Relaxed structures from a DFT study of Ga on Zn's site in Zn2SnO4 (P4122)

They can include metastable forms and reference structures, such as a clean host or a free molecule. Learned potentials proposed many of the starting structures, and made any amorphous part.

A periodic cell (GaO64Sn16Zn31, net moment 1 μB), relaxed in DD-RSH-CAM:
112
Lattice="6.133 6.133 -8.6148 6.133 -6.133 -8.6148 -6.133 6.133 -8.6148" pbc="T T T"
Zn 4.72 6.125 -23.676
O 4.531 3.203 -21.643
O 4.551 6.049 -21.595
Zn 6.129 4.732 -21.534
O 7.72 3.202 -21.434
Zn 4.58 7.678 -20.45
O 2.921 4.529 -19.484
Sn 7.58 3.069 -19.386
O 6.221 4.555 -19.434
O 2.901 1.587 -19.27
O 6.218 1.578 -19.322
O 9.064 1.592 -19.278
O 2.923 7.727 -19.281
Zn 4.585 4.595 -18.309
O 7.729 0.083 -17.28
O 1.468 0.161 -17.252
O 1.482 2.873 -17.314
O 7.747 2.933 -17.333
O 1.572 6.221 -17.285
O 1.588 9.073 -17.336
O 4.526 0.083 -17.187
O 10.789 0.163 -17.215
Zn 6.128 1.381 -17.233
Sn 3.059 1.45 -17.227
Sn 9.195 1.451 -17.239
O 4.548 6.225 -17.183
Sn 3.061 7.584 -17.23
O 4.507 2.934 -17.134
Zn 1.537 4.603 -16.142
Zn 1.532 10.71 -16.145
O -0.066 1.576 -15.247
O 3.191 1.592 -15.189
O 9.355 1.587 -15.197
O 3.196 7.725 -15.182
Zn 4.728 -0.003 -15.076
O 6.037 1.578 -15.144
Sn -1.455 3.072 -15.077
Sn 4.676 3.069 -15.081
Zn -1.401 6.14 -15.078
Zn 4.731 6.137 -15.081
O -0.093 7.714 -15.131
Sn -1.455 9.198 -15.08
O 3.191 -1.592 -14.978
O 9.339 -1.578 -14.98
O 3.191 4.538 -14.977
O -0.099 4.55 -15.026
O 6.035 4.555 -15.033
O -0.103 10.695 -15.029
Zn 1.557 1.546 -14
Zn 7.674 1.548 -14.006
Zn 1.546 7.681 -14.002
O 4.537 -2.935 -13.026
O 4.547 -0.09 -12.978
O -1.595 3.192 -13.038
O 4.536 3.201 -13.032
O -1.585 6.042 -12.975
O 4.553 6.044 -12.971
Sn 3.061 -1.451 -12.926
Zn 6.125 -1.391 -12.932
Sn 9.195 -1.449 -12.926
O 1.57 -0.089 -12.881
O 7.708 -0.091 -12.877
Zn -0.002 4.741 -12.919
Sn 3.064 4.683 -12.926
Zn 6.127 4.731 -12.933
O 1.576 6.043 -12.874
O 7.717 -2.942 -12.814
O 1.586 3.199 -12.825
O 7.725 3.203 -12.824
Zn 4.566 7.679 -11.852
Zn 4.578 1.548 -11.85
Zn -1.551 7.681 -11.846
O 2.931 -1.595 -10.875
O 2.932 4.541 -10.874
O -3.216 4.554 -10.872
Sn 7.578 -3.061 -10.776
O 6.221 -1.583 -10.825
Zn 1.393 0.004 -10.77
Zn 7.524 0.007 -10.773
Sn 1.448 3.064 -10.77
Sn 7.578 3.064 -10.771
O 0.088 4.554 -10.822
O 6.226 4.562 -10.823
Zn 1.394 6.129 -10.776
O 0.086 1.579 -10.721
O 2.927 1.593 -10.67
O 6.216 1.581 -10.72
O 6.19 -4.557 -10.606
Zn 4.585 -1.532 -9.709
Zn -1.549 4.571 -9.699
Zn 4.592 4.578 -9.707
O 1.575 0.091 -8.668
O 1.59 2.932 -8.72
Ga 6.13 -4.692 -8.619
O 4.55 0.087 -8.567
Zn -0.004 1.399 -8.619
Zn 6.127 1.399 -8.618
Sn 3.061 1.45 -8.622
O 4.642 -3.262 -8.539
O -1.598 2.931 -8.515
O 4.534 2.941 -8.516
Zn 1.538 -1.539 -7.543
Zn 1.539 4.572 -7.537
O 3.2 1.594 -6.571
O -0.095 1.58 -6.516
Sn -1.458 3.065 -6.465
O 3.202 -1.605 -6.367
O -0.099 4.555 -6.415
Zn 1.544 1.545 -5.402
Sn 3.06 -1.448 -4.312
O 1.571 -0.084 -4.257
Zn 1.402 -0.008 -2.177
